Relaxed structures from a DFT study of interstitial O near the interface of SiO2 on Si3N4

They can include metastable forms and reference structures, such as a clean host or a free molecule. Learned potentials proposed many of the starting structures, and made any amorphous part.

A periodic cell (H11N81O76Si97), relaxed in r2SCAN:
265
Lattice="11.3 0 0 0 11.3 0 0.0291 0.0511 25.4063" pbc="T T T"
O 6.313 10.14 0.126
Si 6.884 8.621 0.229
N 1.813 6.468 0.333
Si 3.224 9.727 0.3
O 10.523 10.58 0.306
O 9.002 5.903 0.352
N 10.731 7.856 0.404
Si 9.643 2.24 0.668
O 5.005 5.92 0.779
N 4.199 8.362 0.802
O 11.096 2.934 0.921
N 1.685 9.26 0.867
Si 1.167 2.004 1.039
Si 6.136 4.794 1.066
N 3.786 11.142 1.082
N 8.313 3.087 1.266
Si 3.49 3.822 1.312
Si 5.52 10.907 1.272
Si 10.026 6.607 1.388
N 6.276 1.035 1.605
O 2.572 2.527 1.651
N 5.1 3.508 1.712
N 9.275 0.856 1.811
N 6.645 7.96 1.813
Si 10.635 11.114 1.87
N 11.22 5.493 1.977
Si 1.542 6.123 1.953
Si 7.787 1.587 2.058
N 0.692 0.869 2.202
N 2.731 4.952 2.331
N 7.129 5.274 2.408
Si 5.046 8.407 2.361
Si 1.318 9.178 2.566
Si 5.531 2.153 2.715
Si 8.055 3.884 2.78
N 10.994 9.758 2.842
N 5.22 10.046 2.791
Si 7.416 6.915 2.929
N 9.173 7.101 2.878
H 10.28 9.042 2.938
Si 3.77 11.01 2.878
N 1.491 7.529 3.07
N 7.091 2.543 3.396
Si 11.002 4.59 3.426
H 3.642 6.867 3.444
N 2.399 10.166 3.503
N 4.319 1.258 3.627
N 0.901 3.403 3.726
N 9.517 3.811 3.705
N 4.422 7.466 3.668
Si 0.726 1.673 3.821
Si 2.402 4.227 3.848
H 9.735 1.81 4.073
N 10.485 1.251 4.446
Si 9.688 6.696 4.509
N 11.186 5.967 4.62
N 6.848 7.352 4.56
N 2.436 5.651 4.734
Si 1.361 6.9 4.723
N 1.971 1.114 4.901
N 3.439 3.502 5.001
Si 3.535 1.84 5.106
N 8.472 5.519 5.074
Si 5.262 7.173 5.135
Si 1.911 10.686 5.093
H 7.433 2.428 5.185
Si 9.056 3.981 5.428
N 0.347 10.371 5.671
Si 10.304 0.275 5.779
N 9.297 7.744 5.832
N 8.088 2.672 5.939
Si 7.818 6.802 5.888
Si 3.317 4.967 5.969
N 4.888 5.628 5.996
N 1.867 7.674 6.219
N 3.094 10.109 6.229
N 8.945 10.642 6.274
H 10.875 4.958 6.354
H 5.566 10.647 6.407
N 5.091 8.232 6.537
N 10.195 4.258 6.632
N 4.182 1.506 6.686
Si 3.381 8.489 6.794
Si 9.329 9.041 6.891
Si 4.296 11.101 6.963
N 10.754 0.814 7.316
N 2.283 5.152 7.386
Si 5.823 5.22 7.397
N 7.046 6.49 7.357
Si 0.383 10.603 7.379
Si 7.49 2.442 7.529
N 6.084 3.494 7.624
N 7.732 9.111 7.74
Si 1.838 6.781 7.761
Si 6.377 8.065 7.811
Si 8.008 10.85 7.751
N 6.821 0.824 7.908
N 10.789 9.254 7.966
N 1.654 0.178 8.148
Si 4.685 2.527 8.085
Si 10.267 3.756 8.227
N 0.599 3.118 8.263
N 3.193 7.671 8.332
Si 0.546 1.456 8.419
N 8.943 2.672 8.492
Si 1.96 4.031 8.637
N 4.235 10.81 8.691
N 4.923 5.488 8.803
N 3.287 3.077 8.897
N 0.611 6.947 8.986
Si 5.676 0.345 9.222
N 8.889 11.13 9.206
Si 0.265 8.608 9.346
Si 4.328 6.955 9.425
N 5.72 8.021 9.414
Si 2.616 10.949 9.446
Si 9.414 1.436 9.596
N 10.223 4.83 9.564
H 5.262 4.907 9.561
N 5.117 1.833 9.705
N 1.703 9.556 9.909
N 11.098 1.244 9.987
H 9.324 4.915 10.017
N 1.673 4.762 10.184
Si 0.235 5.712 10.212
N 6.468 10.623 10.298
Si 3.588 2.266 10.429
N 2.421 0.987 10.665
Si 5.908 9.078 10.732
Si 8.047 11.162 10.688
N 10.926 8.717 10.939
N 8.431 1.561 10.982
N 3.869 6.36 10.999
H 8.797 7.112 11.031
Si 0.664 0.865 11.399
Si 2.906 4.941 11.354
N 4.345 8.931 11.44
Si 1.211 9.237 11.522
N 3.676 3.42 11.748
N 11.137 6.238 11.843
Si 9.979 7.566 11.784
O 6.916 8.767 11.997
Si 3.733 7.531 12.239
O 3.802 9.997 12.232
N 1 10.714 12.348
N 8.614 10.756 12.276
N 2.035 7.959 12.378
Si 9.059 1.164 12.502
N 10.75 1.593 12.614
O 2.219 5.383 12.783
O 5.554 4.802 12.932
Si 1.136 6.589 12.929
Si 7.301 9.99 13.036
N 6.01 11.179 13.136
Si 4.523 3.567 13.298
N 9.619 8.192 13.337
H 10.138 9.052 13.492
Si 4.458 10.61 13.619
O 8.08 1.669 13.72
O 5.477 2.356 13.746
N 4.684 7.168 13.708
Si 6.002 6.024 13.898
O 7.47 6.773 13.89
Si 1.637 10.848 13.928
O 3.145 0.221 13.951
Si 6.552 1.223 14.061
O 1.222 2.984 14.141
Si 0.034 1.897 14.172
O 0.824 6.884 14.508
Si 8.405 7.982 14.521
O 3.569 3.777 14.64
O 0.646 0.502 14.749
O 1.6 9.431 14.663
N 7.508 9.456 14.665
N 4.793 9.668 15.021
Si 4.501 7.997 15.223
O 10.245 2.357 15.255
O 6.152 5.219 15.31
Si 2.213 3.275 15.404
Si 1.535 8.022 15.441
O 6.443 0.57 15.564
Si 6.305 10.224 15.712
O 3.053 7.608 15.807
O 9.098 7.822 15.972
O 2.384 1.87 16.246
O 5.632 7.471 16.297
O 1.442 4.338 16.416
Si 6.302 6.028 16.698
Si 10.208 2.069 16.844
O 10.474 5.823 16.815
O 0.815 8.256 16.86
O 8.719 1.578 17.163
Si 9.278 6.825 17.229
O 0.046 1.039 17.323
O 7.797 6.14 17.317
O 6.213 9.975 17.318
Si 1.652 0.927 17.391
Si 0.171 4.694 17.406
O 1.927 10.605 17.476
O 10.51 3.425 17.642
O 5.442 5.187 17.738
Si 1.192 9.272 18.083
O 4.669 2.824 18.333
Si 7.954 1.83 18.556
O 7.261 3.297 18.568
O 4.367 0.182 18.749
O 2.253 1.598 18.742
Si 5.78 3.949 18.71
O 9.645 7.524 18.66
O 11.061 9.721 18.704
Si 5.833 10.803 18.667
O 6.809 0.756 18.764
O 0.617 5.162 18.877
Si 3.826 1.674 19.112
O 2.069 8.425 19.183
Si 9.962 8.866 19.535
O 9.045 1.53 19.704
O 8.545 9.6 19.774
O 6.016 9.881 19.991
O 5.715 4.639 20.163
O 3.826 6.587 20.186
Si 0.745 5 20.481
Si 2.497 7.496 20.465
O 3.95 2.151 20.65
O 1.849 3.834 20.697
O 1.313 6.465 20.935
Si 7.375 9.866 20.882
O 10.612 8.765 21.032
Si 4.826 5.64 21.068
Si 8.978 1.013 21.237
O 10.662 4.56 21.267
O 7.682 0.046 21.516
Si 3.14 3.269 21.491
O 10.255 0.084 21.585
O 2.89 8.479 21.703
O 8.964 2.428 22.028
O 3.982 4.576 21.964
O 5.792 6.563 21.953
O 7.294 8.723 22.026
Si 10.846 9.976 22.119
Si 10.057 3.563 22.442
O 1.124 10.277 22.361
O 2.67 2.465 22.788
Si 6.819 7.405 22.866
O 11.296 2.678 22.963
Si 2.195 9.217 22.953
O 8.094 6.474 23.256
O 10.133 9.469 23.475
Si 1.413 2.93 23.66
O 9.359 4.335 23.689
O 1.453 4.613 23.735
O 1.286 8.147 23.774
O 3.684 6.544 23.988
O 3.229 9.833 24.053
Si 8.338 5.358 24.421
N 6.12 7.78 24.383
Si 2.548 5.498 24.562
H 9.553 1.804 24.703
O 1.508 1.865 24.881
O 6.925 4.757 24.998
Si 4.71 7.163 25.121
Si 9.973 9.263 25.066
O 3.365 4.233 25.169
O 8.455 8.881 25.333
Si 1.088 7.985 25.367

A periodic cell (H11N81O76Si97), relaxed in r2SCAN:
265
Lattice="11.3 0 0 0 11.3 0 0.0291 0.0511 25.4063" pbc="T T T"
O 6.291 10.155 0.128
Si 6.861 8.635 0.232
N 1.783 6.478 0.332
Si 3.205 9.739 0.3
O 10.492 10.599 0.314
O 8.993 5.903 0.36
N 10.708 7.873 0.414
Si 9.62 2.263 0.68
O 4.986 5.932 0.779
N 4.176 8.373 0.805
O 11.074 2.958 0.922
N 1.662 9.277 0.862
Si 1.143 2.025 1.049
Si 6.117 4.808 1.072
N 3.765 11.158 1.076
N 8.293 3.111 1.283
Si 3.468 3.84 1.317
Si 5.499 10.926 1.273
Si 10.001 6.624 1.4
N 6.257 1.053 1.607
O 2.546 2.549 1.662
N 5.078 3.524 1.715
N 9.252 0.879 1.82
N 6.619 7.978 1.818
Si 10.609 11.136 1.878
N 11.196 5.516 1.992
Si 1.517 6.143 1.956
Si 7.765 1.609 2.069
N 0.663 0.894 2.21
N 2.709 4.975 2.329
N 7.1 5.293 2.42
Si 5.02 8.428 2.365
Si 1.293 9.201 2.564
Si 5.508 2.17 2.717
Si 8.029 3.906 2.797
N 10.969 9.778 2.846
N 5.194 10.067 2.79
Si 7.383 6.936 2.941
N 9.139 7.118 2.886
H 10.256 9.062 2.94
Si 3.743 11.031 2.874
N 1.465 7.552 3.069
N 7.065 2.56 3.406
Si 10.972 4.623 3.446
H 3.597 6.913 3.46
N 2.369 10.195 3.497
N 4.294 1.278 3.62
N 0.872 3.435 3.733
N 9.486 3.85 3.729
N 4.391 7.496 3.677
Si 0.698 1.704 3.826
Si 2.374 4.256 3.844
H 9.708 1.845 4.092
N 10.461 1.283 4.454
Si 9.645 6.724 4.524
N 11.15 6.003 4.635
N 6.809 7.383 4.571
N 2.406 5.682 4.729
Si 1.329 6.93 4.723
N 1.949 1.148 4.895
N 3.423 3.535 4.984
Si 3.512 1.872 5.094
N 8.427 5.552 5.103
Si 5.225 7.21 5.148
Si 1.882 10.719 5.092
H 7.413 2.456 5.201
Si 9.026 4.021 5.453
N 0.324 10.404 5.679
Si 10.285 0.305 5.788
N 9.246 7.783 5.827
Si 7.773 6.844 5.909
N 8.065 2.705 5.956
Si 3.295 4.994 5.959
N 4.859 5.666 6.013
N 1.837 7.706 6.218
N 3.076 10.139 6.208
H 5.563 10.699 6.309
N 8.904 10.688 6.254
H 10.835 5.013 6.383
N 5.046 8.274 6.552
N 4.179 1.541 6.66
N 10.159 4.311 6.662
Si 3.336 8.529 6.803
Si 9.276 9.087 6.873
Si 4.303 11.131 6.909
N 10.728 0.843 7.326
N 2.267 5.174 7.369
Si 5.789 5.266 7.421
N 6.995 6.555 7.389
Si 0.363 10.628 7.397
Si 7.468 2.486 7.545
N 6.062 3.539 7.643
Si 1.803 6.796 7.747
N 7.671 9.166 7.728
Si 7.974 10.897 7.728
Si 6.313 8.136 7.831
N 6.793 0.864 7.902
N 10.705 9.279 7.929
N 1.665 0.231 8.117
Si 4.668 2.545 8.07
N 0.582 3.156 8.271
Si 10.246 3.791 8.251
N 3.156 7.68 8.334
Si 0.547 1.488 8.409
N 8.92 2.707 8.51
Si 1.952 4.063 8.625
N 4.248 10.818 8.623
N 4.905 5.536 8.842
N 3.274 3.105 8.874
N 0.549 6.944 8.935
Si 5.655 0.356 9.204
N 8.855 11.158 9.184
Si 0.168 8.61 9.298
Si 4.287 6.998 9.438
Si 2.633 10.921 9.416
N 5.609 8.135 9.462
Si 9.408 1.45 9.581
N 10.209 4.846 9.605
H 5.269 4.966 9.597
N 5.085 1.837 9.69
N 1.565 9.582 9.705
N 11.082 1.258 9.964
N 1.706 4.832 10.165
H 9.385 4.767 10.183
Si 0.234 5.74 10.206
N 6.448 10.648 10.311
Si 3.556 2.282 10.401
N 2.388 1.015 10.633
Si 8.041 11.18 10.674
Si 5.895 9.127 10.804
N 10.973 8.675 10.925
N 8.44 1.567 10.988
N 3.895 6.455 11.043
H 8.819 7.107 11.07
O 3.342 9.713 11.123
Si 2.927 4.989 11.346
Si 0.663 0.833 11.351
Si 1.392 9.218 11.385
N 3.691 3.459 11.71
Si 10.022 7.571 11.785
N 11.165 6.226 11.859
N 4.417 9.181 11.932
O 6.926 8.719 12.005
N 0.95 10.65 12.246
N 8.669 10.728 12.229
Si 3.758 7.516 12.375
N 2.069 7.955 12.421
Si 9.089 1.144 12.492
N 10.779 1.57 12.594
O 2.259 5.396 12.791
O 5.63 4.744 12.944
Si 1.149 6.581 12.943
Si 7.41 9.938 13.028
N 6.068 11.075 13.074
Si 4.545 3.537 13.254
N 9.65 8.185 13.347
Si 4.601 10.302 13.439
H 10.206 9.018 13.522
O 5.439 2.257 13.63
O 3.232 11.127 13.565
O 8.066 1.609 13.698
N 4.726 7.069 13.769
Si 1.65 10.723 13.783
Si 6.071 5.952 13.927
O 7.51 6.75 13.915
Si 6.529 1.154 13.996
Si 0.115 1.873 14.125
O 1.233 3.034 14.151
O 0.838 6.84 14.527
Si 8.458 7.954 14.542
O 0.868 0.527 14.636
O 3.618 3.748 14.617
O 1.509 9.397 14.67
N 7.58 9.442 14.672
N 4.861 9.555 14.967
O 10.285 2.228 15.208
O 6.235 5.157 15.339
Si 4.538 7.914 15.276
Si 2.26 3.266 15.397
O 6.412 0.53 15.509
Si 1.528 7.995 15.453
Si 6.326 10.189 15.682
O 3.058 7.602 15.812
O 9.138 7.783 15.996
O 2.446 1.845 16.216
O 1.52 4.326 16.435
O 5.653 7.396 16.354
Si 6.358 5.966 16.733
Si 10.255 1.999 16.802
O 10.513 5.778 16.82
O 0.83 8.214 16.885
O 8.76 1.544 17.147
O 0.097 0.961 17.257
Si 9.328 6.785 17.252
O 6.203 9.947 17.285
Si 1.704 0.883 17.352
Si 0.221 4.652 17.4
O 7.848 6.099 17.355
O 1.98 10.56 17.464
O 10.584 3.358 17.581
O 5.483 5.13 17.759
Si 1.226 9.244 18.091
O 4.702 2.783 18.365
Si 7.993 1.789 18.54
O 7.297 3.255 18.584
Si 5.853 10.772 18.646
O 6.846 0.712 18.722
O 2.275 1.568 18.711
Si 5.816 3.902 18.741
O 9.701 7.492 18.676
O 11.101 9.702 18.72
O 4.39 0.153 18.758
O 0.624 5.112 18.883
Si 3.837 1.639 19.123
O 2.105 8.398 19.188
Si 9.999 8.843 19.547
O 9.079 1.491 19.691
O 8.573 9.567 19.771
O 6.045 9.844 19.963
O 5.746 4.605 20.188
O 3.842 6.553 20.198
Si 0.748 4.973 20.489
Si 2.515 7.466 20.474
O 3.93 2.109 20.665
O 1.846 3.805 20.711
O 1.322 6.44 20.93
Si 7.394 9.84 20.868
O 10.631 8.75 21.049
Si 4.842 5.607 21.082
Si 8.991 0.995 21.23
O 10.658 4.55 21.27
Si 3.137 3.239 21.505
O 7.693 11.326 21.494
O 10.266 0.074 21.592
O 2.895 8.454 21.713
O 8.96 2.417 22.011
O 3.991 4.541 21.968
O 5.795 6.539 21.969
O 7.293 8.709 22.02
Si 10.857 9.969 22.13
Si 10.044 3.556 22.444
O 1.136 10.272 22.358
O 2.659 2.453 22.808
Si 6.812 7.402 22.876
O 11.282 2.675 22.973
Si 2.196 9.205 22.954
O 8.091 6.483 23.272
O 10.133 9.477 23.484
Si 1.399 2.932 23.669
O 9.332 4.328 23.684
O 1.439 4.616 23.729
O 1.27 8.149 23.774
O 3.664 6.552 23.99
O 3.225 9.827 24.053
Si 8.327 5.359 24.43
N 6.101 7.791 24.384
Si 2.525 5.508 24.565
H 9.522 1.825 24.716
O 1.488 1.874 24.895
O 6.909 4.767 25.005
Si 4.69 7.175 25.123
Si 9.952 9.279 25.075
O 3.341 4.243 25.173
O 8.431 8.894 25.329
Si 1.064 7.997 25.368

A periodic cell (H11N81O76Si97), relaxed in r2SCAN:
265
Lattice="11.3 0 0 0 11.3 0 0.0291 0.0511 25.4063" pbc="T T T"
O 6.303 10.138 0.129
Si 6.87 8.618 0.235
N 1.793 6.463 0.324
Si 3.212 9.725 0.296
O 10.499 10.584 0.32
O 8.992 5.901 0.363
N 10.718 7.858 0.416
Si 9.628 2.247 0.68
O 4.991 5.921 0.783
N 4.184 8.36 0.806
O 11.081 2.942 0.925
N 1.67 9.262 0.858
Si 1.149 2.008 1.045
Si 6.123 4.798 1.074
N 3.775 11.143 1.073
N 8.299 3.093 1.279
Si 3.477 3.821 1.305
Si 5.508 10.908 1.271
Si 10.01 6.611 1.4
N 6.264 1.037 1.605
O 2.557 2.528 1.652
N 5.086 3.509 1.711
N 9.261 0.865 1.83
N 6.629 7.96 1.822
Si 1.527 6.122 1.945
Si 10.617 11.119 1.881
N 11.205 5.498 1.986
Si 7.772 1.591 2.068
N 0.67 0.88 2.212
N 2.716 4.953 2.318
N 7.109 5.278 2.423
Si 5.03 8.41 2.366
Si 1.302 9.181 2.558
Si 5.515 2.154 2.713
Si 8.037 3.888 2.793
N 5.203 10.05 2.789
Si 7.399 6.92 2.944
N 9.154 7.099 2.894
H 10.267 9.045 2.942
N 10.981 9.762 2.852
Si 3.752 11.014 2.868
N 1.478 7.532 3.057
N 7.071 2.544 3.403
Si 10.981 4.604 3.439
H 3.63 6.875 3.465
N 2.378 10.177 3.49
N 4.301 1.259 3.618
N 0.883 3.417 3.729
N 9.494 3.833 3.724
N 4.409 7.477 3.683
Si 0.706 1.688 3.826
Si 2.389 4.233 3.835
H 9.707 1.792 4.095
N 10.478 1.269 4.477
Si 9.664 6.706 4.533
N 11.167 5.98 4.63
N 6.835 7.359 4.577
N 2.428 5.659 4.717
Si 1.346 6.905 4.706
N 1.957 1.127 4.895
N 3.439 3.51 4.979
Si 3.52 1.848 5.092
N 8.455 5.535 5.124
Si 1.898 10.698 5.083
H 7.411 2.451 5.186
Si 5.253 7.192 5.151
Si 9.041 3.994 5.449
N 0.354 10.388 5.703
Si 10.32 0.296 5.816
N 9.269 7.769 5.841
N 8.059 2.692 5.947
Si 3.313 4.97 5.949
Si 7.793 6.825 5.924
N 4.871 5.651 6.023
H 5.614 10.708 6.121
N 1.848 7.683 6.196
N 3.089 10.115 6.2
N 8.943 10.682 6.292
H 10.893 4.934 6.356
N 5.079 8.27 6.541
N 10.204 4.246 6.639
N 4.181 1.493 6.662
Si 3.362 8.493 6.767
Si 4.388 11.074 6.826
Si 9.303 9.071 6.891
N 2.272 5.141 7.349
N 10.8 0.822 7.351
Si 5.792 5.246 7.438
N 7.006 6.534 7.4
Si 0.392 10.608 7.418
Si 7.458 2.461 7.532
N 6.051 3.51 7.647
Si 1.82 6.761 7.717
N 7.701 9.146 7.74
Si 7.989 10.879 7.756
N 6.784 0.835 7.896
Si 6.335 8.12 7.856
N 10.76 9.252 7.947
Si 4.659 2.505 8.064
Si 10.262 3.749 8.236
N 1.666 0.149 8.27
N 0.604 3.119 8.289
N 3.178 7.644 8.289
Si 0.565 1.455 8.492
N 8.918 2.684 8.485
N 4.338 10.668 8.522
Si 1.956 4.055 8.626
N 3.28 3.102 8.87
N 4.908 5.523 8.861
N 0.546 6.867 8.895
Si 5.648 0.308 9.204
N 8.864 11.161 9.206
Si 0.215 8.512 9.275
Si 2.741 10.633 9.301
Si 4.304 7.003 9.436
N 5.629 8.123 9.473
Si 9.374 1.464 9.602
N 10.21 4.797 9.601
H 5.277 4.965 9.623
N 5.034 1.782 9.676
N 1.711 9.343 9.798
N 11.041 1.286 10.011
H 9.37 4.734 10.158
N 1.714 4.816 10.171
Si 0.229 5.694 10.204
N 6.454 10.629 10.304
Si 3.594 2.413 10.438
Si 8.027 11.183 10.69
O 3.042 0.106 10.753
N 10.879 8.666 10.862
Si 5.873 9.117 10.858
N 2.273 1.364 10.964
N 8.386 1.594 10.985
N 3.846 6.533 11.03
H 8.771 7.031 11.061
Si 2.931 5.072 11.351
Si 1.154 9.215 11.421
Si 0.552 0.948 11.453
N 3.777 3.6 11.691
N 11.154 6.245 11.832
Si 9.956 7.537 11.767
N 4.476 9.166 11.922
O 7.05 8.748 11.951
N 0.902 10.697 12.219
Si 3.748 7.656 12.328
N 8.68 10.785 12.252
N 2.015 8.041 12.414
Si 9.016 1.205 12.511
N 10.701 1.655 12.636
O 2.224 5.442 12.779
Si 1.131 6.63 12.934
O 5.686 4.766 12.967
Si 7.417 9.961 13.02
N 6.062 11.084 13.042
Si 4.56 3.603 13.263
N 9.623 8.185 13.32
Si 4.584 10.257 13.311
H 10.198 9.004 13.497
O 3.216 11.101 13.537
O 5.37 2.261 13.6
O 7.996 1.671 13.704
N 4.647 7.061 13.768
Si 1.642 10.755 13.765
Si 6.029 6.003 13.945
O 7.473 6.791 13.93
Si 6.465 1.164 13.976
Si 0.088 1.94 14.151
O 1.195 3.11 14.168
O 0.801 6.88 14.515
Si 8.435 7.983 14.538
O 0.874 0.593 14.588
O 3.6 3.8 14.608
O 1.397 9.449 14.663
N 7.572 9.474 14.668
N 4.841 9.564 14.9
O 10.262 2.268 15.239
Si 4.49 7.942 15.25
Si 2.247 3.316 15.4
O 6.198 5.204 15.358
Si 1.475 8.044 15.444
O 6.355 0.551 15.491
Si 6.272 10.207 15.643
O 3.005 7.679 15.805
O 9.149 7.802 15.976
O 2.426 1.884 16.207
O 5.585 7.431 16.363
O 1.513 4.367 16.453
Si 6.316 6.017 16.746
Si 10.249 2.016 16.829
O 10.473 5.775 16.829
O 0.786 8.245 16.885
O 0.092 0.964 17.244
O 8.755 1.558 17.164
Si 9.308 6.814 17.244
Si 1.7 0.903 17.34
O 6.161 9.968 17.254
Si 0.207 4.675 17.415
O 7.811 6.169 17.357
O 1.976 10.578 17.457
O 10.602 3.361 17.621
O 5.471 5.162 17.784
Si 1.215 9.264 18.088
O 4.696 2.799 18.354
Si 7.976 1.798 18.55
O 7.287 3.267 18.591
Si 5.836 10.779 18.626
O 6.832 0.717 18.718
O 2.268 1.587 18.7
Si 5.807 3.918 18.742
O 9.697 7.521 18.665
O 11.101 9.734 18.737
O 4.377 0.166 18.757
O 0.607 5.154 18.893
Si 3.831 1.655 19.112
O 2.091 8.404 19.18
Si 9.994 8.864 19.544
O 9.059 1.496 19.704
O 8.568 9.586 19.772
O 6.037 9.845 19.942
O 5.73 4.599 20.2
O 3.834 6.56 20.198
Si 0.737 4.99 20.496
Si 2.506 7.477 20.468
O 3.923 2.126 20.654
O 1.831 3.815 20.707
O 1.319 6.452 20.945
Si 7.378 9.845 20.859
O 10.622 8.756 21.049
Si 4.828 5.61 21.084
Si 8.971 0.996 21.241
O 10.65 4.557 21.279
Si 3.123 3.247 21.497
O 7.671 11.328 21.499
O 10.246 0.075 21.609
O 2.891 8.468 21.704
O 8.948 2.419 22.023
O 3.969 4.551 21.972
O 5.787 6.537 21.972
O 7.28 8.708 22.01
Si 10.847 9.969 22.134
Si 10.038 3.555 22.446
O 1.125 10.276 22.369
O 2.65 2.446 22.795
Si 6.811 7.399 22.869
O 11.275 2.669 22.973
Si 2.192 9.207 22.95
O 8.091 6.479 23.268
O 10.13 9.464 23.489
Si 1.395 2.92 23.663
O 9.337 4.325 23.694
O 1.439 4.604 23.733
O 1.275 8.141 23.77
O 3.673 6.541 23.988
O 3.227 9.82 24.051
Si 8.328 5.358 24.43
N 6.109 7.779 24.386
Si 2.535 5.493 24.556
H 9.533 1.803 24.718
O 1.488 1.86 24.889
O 6.914 4.761 25.008
Si 4.697 7.162 25.122
Si 9.96 9.264 25.078
O 3.354 4.229 25.162
O 8.442 8.877 25.342
Si 1.072 7.982 25.362
